Relaxed point defects in PbInTe2 (R-3m)

Each is one defect in a periodic cell, named by the atoms that it adds and removes. Nearby atoms may have rearranged, and its site needn't be the most stable one. Unless it was free, the lattice is the bulk crystal's, which may come from another functional.

One In vacancy (In11Pb12Te24), relaxed in r2SCAN+rVV10:
47
Lattice="-11.0794 1.2793 7.4566 2.2159 1.2793 -14.9133 -4.4317 -10.2347 7.4566" pbc="T T T"
In -0.008 -0.005 -11.218
Te 0.026 -2.55 -9.443
Te -2.196 1.298 -9.443
Pb -2.125 -1.227 -7.372
Te -4.417 -7.678 -5.48
Te -2.217 -3.841 -5.501
Te -8.858 0.013 -5.48
Te -4.435 0 -5.501
Te -0.003 -0.002 -5.467
Te -6.663 -3.847 -5.441
In -6.67 -6.377 -3.74
In -2.218 -6.393 -3.728
In -8.857 -2.588 -3.74
In -4.432 -2.559 -3.728
In -6.645 1.276 -3.728
Te -8.861 -5.116 -1.989
Te -4.429 -5.117 -1.956
Te -6.646 -1.277 -1.956
Te -2.2 -1.27 -2.015
Pb -6.738 -3.89 -0.084
Pb -8.875 -7.666 -0.04
Pb -4.42 -7.686 0.04
Pb -11.076 -3.853 -0.04
Pb -8.866 0.015 0.04
Pb -2.232 -3.908 0.083
Pb -4.501 0.021 0.083
Te -11.078 -6.396 1.946
Te -6.668 -6.415 1.986
Te -8.89 -2.567 1.986
Te -4.431 -2.558 1.992
In -6.625 -8.975 3.74
In -4.416 -5.145 3.728
In -6.664 -1.251 3.728
In -11.085 -1.25 3.74
In -8.855 -5.113 3.761
Te -13.297 -7.677 5.51
Te -8.878 -7.674 5.48
Te -4.455 -7.666 5.48
Te -11.085 -3.851 5.48
Te -6.648 -3.838 5.465
Te -8.867 -0.026 5.48
Pb -6.579 -6.417 7.373
Pb -8.847 -2.489 7.373
Pb -11.092 -6.404 7.494
Te -11.056 -8.966 9.433
Te -13.292 -5.092 9.433
Pb -15.499 -8.948 14.875
